Relaxed point defects in HfZr3N (Pmn21)

Each is one defect in a periodic cell, named by the atoms that it adds and removes. Nearby atoms may have rearranged, and its site needn't be the most stable one. Unless it was free, the lattice is the bulk crystal's, which may come from another functional.

One interstitial Cl atom (ClHf16N16Zr48), relaxed in r2SCAN with the lattice free:
81
Lattice="-6.5379 0.0272 -10.4424 -0.0009 0.0409 -20.8841 -13.0636 -11.3356 -10.4204" pbc="T T T"
N -16.319 -8.435 -37.826
Zr -16.319 -10.306 -36.538
Zr -14.688 -7.569 -36.52
Zr -14.687 -9.313 -33.912
Zr -13.055 -6.586 -33.923
N -16.314 -8.449 -32.605
Zr -9.817 -4.619 -31.382
Zr -16.326 -10.306 -31.309
Hf -13.06 -10.297 -31.259
Zr -14.691 -7.58 -31.299
Zr -11.438 -7.603 -31.274
Zr -8.175 -1.875 -31.315
N -13.067 -8.464 -29.995
Zr -6.534 -0.909 -28.777
Zr -14.691 -9.351 -28.707
Zr -11.435 -9.326 -28.679
Zr -13.058 -6.599 -28.704
Zr -8.164 -3.645 -28.723
Hf -9.785 -6.621 -28.643
N -16.337 -8.494 -27.409
Zr -9.798 -4.634 -26.175
Zr -16.335 -10.353 -26.099
Zr -14.685 -7.682 -26.147
Zr -11.407 -7.606 -26.088
Hf -6.544 -4.618 -26.109
Zr -8.171 -1.911 -26.112
Zr -4.911 -1.895 -26.122
Hf -13.05 -10.318 -26.033
N -13.051 -8.478 -24.772
N -6.534 -2.813 -24.83
Zr -14.704 -9.364 -23.458
Zr -11.407 -9.352 -23.461
Zr -8.158 -3.657 -23.502
Zr -4.895 -3.626 -23.502
Zr -6.534 -0.931 -23.549
Hf -3.27 -0.92 -23.488
Zr -12.978 -6.667 -23.401
Hf -9.775 -6.639 -23.415
N -3.275 -2.728 -22.198
N -16.34 -8.503 -22.135
Zr -16.331 -10.336 -20.857
Zr -14.686 -7.614 -20.851
Zr -11.41 -7.614 -20.851
Zr -9.806 -4.652 -20.948
Hf -6.528 -4.635 -20.888
Zr -8.172 -1.925 -20.899
Zr -4.905 -1.911 -20.89
Hf -13.063 -10.313 -20.824
N -13.055 -8.477 -19.551
N -6.533 -2.826 -19.614
Zr -11.432 -9.365 -18.252
Zr -13.04 -6.61 -18.258
Zr -8.157 -3.654 -18.287
Zr -4.889 -3.664 -18.295
Hf -3.263 -0.964 -18.277
Zr -6.538 -0.938 -18.324
Zr -14.689 -9.342 -18.242
Hf -9.794 -6.658 -18.21
N -3.255 -2.771 -17.001
Zr -9.891 -4.631 -15.856
Hf -6.461 -4.577 -15.75
Zr -8.19 -1.91 -15.68
Zr -4.881 -1.923 -15.68
Hf -13.063 -10.321 -15.599
Zr -11.418 -7.649 -15.648
Cl -8.214 -5.639 -14.355
N -6.529 -2.824 -14.394
N -13.054 -8.487 -14.336
Zr -4.885 -3.669 -13.058
Hf -3.254 -0.967 -13.051
Zr -6.526 -0.931 -13.116
Zr -11.435 -9.379 -13.025
Zr -8.151 -3.587 -12.987
Hf -9.861 -6.693 -12.854
N -3.26 -2.785 -11.782
Zr -4.909 -1.947 -10.469
Hf -6.542 -4.649 -10.441
N -6.546 -2.836 -9.172
Zr -4.92 -3.668 -7.876
Hf -3.268 -0.976 -7.846
N -3.283 -2.763 -6.589
